Relaxed crystal structures

SrGaSnH (P3m1), relaxed in HSE06:
{"group": "P3m1", "cell": {"a": 4.459, "c": 5.138}, "sites": [["Sr", "1a", 0, 0, 0], ["Ga", "1b", "1/3", "2/3", 0.4041], ["Sn", "1c", "2/3", "1/3", 0.5472], ["H", "1b", "1/3", "2/3", 0.0688]]}

SrAlSiH (P3m1), relaxed in HSE06:
{"group": "P3m1", "cell": {"a": 4.216, "c": 4.937}, "sites": [["Sr", "1a", 0, 0, 0], ["Al", "1b", "1/3", "2/3", 0.4582], ["Si", "1c", "2/3", "1/3", 0.5516], ["H", "1b", "1/3", "2/3", 0.1054]]}

SrAlSbTe (P3m1), relaxed in r2SCAN:
{"group": "P3m1", "cell": {"a": 4.493, "c": 7.694}, "sites": [["Sr", "1a", 0, 0, 0], ["Al", "1b", "1/3", "2/3", 0.5725], ["Sb", "1c", "2/3", "1/3", 0.698], ["Te", "1b", "1/3", "2/3", 0.2388]]}

SrBeAsH (P3m1), relaxed in HSE06:
{"group": "P3m1", "cell": {"a": 3.99, "c": 4.708}, "sites": [["Sr", "1a", 0, 0, 0], ["Be", "1b", "1/3", "2/3", 0.4317], ["As", "1c", "2/3", "1/3", 0.5324], ["H", "1b", "1/3", "2/3", 0.1213]]}

SrMgAsH (P3m1), relaxed in HSE06:
{"group": "P3m1", "cell": {"a": 4.393, "c": 4.86}, "sites": [["Sr", "1a", 0, 0, 0], ["Mg", "1b", "1/3", "2/3", 0.469], ["As", "1c", "2/3", "1/3", 0.5603], ["H", "1b", "1/3", "2/3", 0.071]]}

SrGaSiH (P3m1), relaxed in HSE06:
{"group": "P3m1", "cell": {"a": 4.173, "c": 4.978}, "sites": [["Sr", "1a", 0, 0, 0], ["Ga", "1b", "1/3", "2/3", 0.4501], ["Si", "1c", "2/3", "1/3", 0.554], ["H", "1b", "1/3", "2/3", 0.098]]}

SrAlGeH (P3m1), relaxed in HSE06:
{"group": "P3m1", "cell": {"a": 4.247, "c": 4.961}, "sites": [["Sr", "1a", 0, 0, 0], ["Al", "1b", "1/3", "2/3", 0.4557], ["Ge", "1c", "2/3", "1/3", 0.5575], ["H", "1b", "1/3", "2/3", 0.1057]]}

SrScSiH (P-6m2), relaxed in HSE06:
{"group": "P-6m2", "cell": {"a": 4.592, "c": 4.557}, "sites": [["Sr", "1a", 0, 0, 0], ["Sc", "1d", "1/3", "2/3", 0.5], ["Si", "1f", "2/3", "1/3", 0.5], ["H", "1c", "1/3", "2/3", 0]]}
